Relaxed crystal structures

ScCuGe (Pnma), relaxed in r2SCAN:
{"group": "Pnma", "cell": {"a": 6.634, "b": 3.988, "c": 7.354}, "sites": [["Sc", "4c", -0.0141, 0.25, 0.1943], ["Cu", "4c", 0.3529, 0.25, 0.9367], ["Ge", "4c", 0.2374, 0.25, 0.6125]]}

ScCuGe (P63mc), relaxed in r2SCAN:
{"group": "P6_3mc", "cell": {"a": 4.134, "c": 6.603}, "sites": [["Sc", "2a", 0, 0, 0], ["Cu", "2b", "1/3", "2/3", 0.1903], ["Ge", "2b", "1/3", "2/3", 0.7824]]}

Sc3ZrGe3 (R3c), relaxed in r2SCAN:
{"group": "R3c", "cell": {"a": 11.726, "c": 7.053}, "sites": [["Zr", "6a", 0, 0, 0.1362], ["Sc", "18b", 0.8793, 0.2576, 0.6163], ["Ge", "18b", 0.8339, 0.0408, 0.4119]]}
